Relaxed surfaces of ZrTaC (F-43m)

Miller indices refer to the conventional cell with roughly a = 9.1 Å. A slab's termination, or an adsorbate's site, needn't be the most stable one. Unless it was free, the lattice is the bulk crystal's, which may come from another functional.

A (100) slab (12 C, 12 Ta and 12 Zr atoms), relaxed in r2SCAN:
36
Lattice="6.3898 0 0 0 6.3898 0 0 0 26.3248" pbc="T T F"
C 1.688 0 7.423
C 4.702 0 7.423
Zr 0 1.53 7.506
Zr 0 4.86 7.506
Ta 3.195 1.478 7.676
Ta 3.195 4.911 7.676
Ta 1.546 0 9.77
Ta 4.844 0 9.77
C 3.195 1.523 9.76
Zr 1.608 3.195 9.753
Zr 4.782 3.195 9.753
C 3.195 4.866 9.76
Zr 3.195 1.615 11.999
Zr 3.195 4.774 11.999
Ta 0 1.646 12.074
C 1.528 3.195 12.075
C 4.862 3.195 12.075
Ta 0 4.744 12.074
C 0 1.667 14.25
C 0 4.723 14.25
Zr 1.579 0 14.326
Zr 4.81 0 14.326
Ta 1.549 3.195 14.251
Ta 4.841 3.195 14.251
C 1.671 0 16.565
C 4.718 0 16.565
Zr 0 1.587 16.571
Ta 3.195 1.649 16.555
Ta 3.195 4.741 16.555
Zr 0 4.803 16.571
Ta 1.717 0 18.648
Ta 4.673 0 18.648
Zr 1.665 3.195 18.819
Zr 4.725 3.195 18.819
C 3.195 1.507 18.902
C 3.195 4.882 18.902

A (111) slab (8 C, 8 Ta and 8 Zr atoms), relaxed in r2SCAN with the first 12 atoms held:
24
Lattice="6.3898 0 0 -3.1949 5.5337 0 0 0 24.0404" pbc="T T F"
Zr 0 0 10.075
Ta -1.555 2.791 10.083
Ta 1.555 2.791 10.083
Ta 0 5.485 10.083
C 0 3.689 11.323
Zr 0 1.868 12.717
Zr -1.577 4.599 12.717
Zr 1.577 4.599 12.717
Ta 3.195 1.845 12.76
C 3.195 0.077 14.04
C 1.664 2.729 14.04
C 4.726 2.729 14.04
Zr 1.542 0.89 7.471
Zr 4.848 0.89 7.471
Zr 3.195 3.753 7.471
Ta 0 3.689 7.689
C 0 1.905 8.823
C -1.545 4.581 8.823
C 1.545 4.581 8.823
Ta 1.686 0.974 15.265
Ta 4.703 0.974 15.265
Ta 3.195 3.586 15.265
Zr 0 3.689 15.33
C 3.195 1.845 16.359

A (311) slab (16 C, 16 Ta and 16 Zr atoms), relaxed in r2SCAN with the first 17 atoms held:
48
Lattice="6.3898 0 0 -3.1949 10.5962 0 0 0 26.5132" pbc="T T F"
Zr 1.577 0.475 11.605
Zr 4.813 0.475 11.605
Ta 0 5.729 11.6
Zr 3.195 5.767 11.569
C 0 2.007 12.258
Ta 1.555 3.384 12.927
Ta 4.834 3.384 12.927
Zr 3.195 8.695 12.949
Ta 0 8.695 12.999
C 0 4.776 13.564
C -1.531 10.095 13.677
C 1.531 10.095 13.677
Ta 3.195 0.912 14.325
Zr 0 0.951 14.294
Zr -1.577 6.255 14.329
Zr 1.577 6.255 14.329
C 0 7.786 14.983
Zr 0 7.782 7.674
Ta 3.195 7.825 7.785
C -1.679 9.248 8.18
C 1.679 9.248 8.18
Zr 3.195 0.01 8.791
Zr 1.656 5.288 8.841
Zr 4.734 5.288 8.841
Ta 3.195 10.482 9.014
C 3.195 6.8 9.587
Zr 3.195 2.921 10.177
Ta -1.569 8.19 10.263
Ta 1.569 8.19 10.263
Ta 0 2.933 10.357
C 1.531 4.31 10.916
C 4.858 4.31 10.916
C 3.195 9.577 10.894
Ta 3.195 3.763 15.59
Ta -1.518 9.163 15.627
Ta 1.518 9.163 15.627
Zr 0 3.831 15.682
C 1.657 5.295 16.363
C 4.733 5.295 16.363
C 0 10.428 16.424
Ta 3.195 6.626 17.017
Zr 0 6.746 17.04
Zr 1.666 1.371 17.051
Zr 4.724 1.371 17.051
C 3.195 2.858 17.775
Ta 1.712 4.316 18.174
Ta 4.678 4.316 18.174
C 3.195 5.589 18.788

A (211) slab (24 C, 24 Ta and 24 Zr atoms), relaxed in r2SCAN with the first 30 atoms held:
72
Lattice="6.3898 0 0 0 15.6516 0 0 0 27.8353" pbc="T T F"
Ta 1.555 3.278 12.087
Ta 4.834 3.278 12.087
Zr 1.618 11.078 12.123
Zr 4.772 11.078 12.123
C 1.664 14.972 12.15
C 4.726 14.972 12.15
Zr 0 0.644 13.01
Ta 3.195 0.601 13.034
C 0 4.538 12.957
Zr 3.195 8.503 13.034
C 3.195 12.472 13.034
Ta 0 8.495 13.082
Ta 1.64 13.712 13.932
Ta 4.75 13.712 13.932
Zr 1.577 5.861 13.968
Zr 4.813 5.861 13.968
C 1.531 9.755 13.994
C 4.859 9.755 13.994
C 3.195 14.972 14.802
Zr 0 3.286 14.878
Ta 3.195 3.278 14.927
C 0 7.255 14.878
Ta 0 11.035 14.878
Zr 3.195 11.078 14.854
Zr 1.618 0.644 15.812
Zr 4.772 0.644 15.812
C 1.664 4.538 15.839
C 4.726 4.538 15.839
Ta 1.555 8.495 15.776
Ta 4.834 8.495 15.776
Zr 0 8.538 7.685
Ta 3.195 8.558 7.792
Zr 1.645 5.853 8.403
Zr 4.745 5.853 8.403
C 1.681 9.892 8.423
C 4.709 9.892 8.423
Zr 3.195 3.32 9.302
Zr 0 11.117 9.273
C 3.195 7.236 9.377
Ta 0 3.335 9.524
Ta 3.195 10.957 9.465
Zr 1.544 0.615 10.253
Zr 4.846 0.615 10.253
C 1.543 4.548 10.299
C 4.846 4.548 10.299
Ta 1.567 8.488 10.292
Ta 4.822 8.488 10.292
Zr 3.195 5.875 11.145
C 0 2.018 11.183
Ta 0 5.833 11.185
C 3.195 9.736 11.161
Zr 0 13.734 11.163
Ta 3.195 13.721 11.329
Ta 0 13.619 16.615
Ta 3.195 5.745 16.725
Zr 0 5.86 16.738
Zr 3.195 13.668 16.72
C 3.195 2.033 16.753
C 0 9.593 16.766
Ta 1.686 3.285 17.59
Ta 4.704 3.285 17.59
C 1.541 14.987 17.637
C 4.849 14.987 17.637
Zr 1.529 11.002 17.65
Zr 4.861 11.002 17.65
C 3.195 4.469 18.338
Ta 0 0.543 18.505
Zr 3.195 0.656 18.567
C 0 12.346 18.608
Ta 1.481 13.718 19.253
Ta 4.909 13.718 19.253
C 0 14.869 20.073
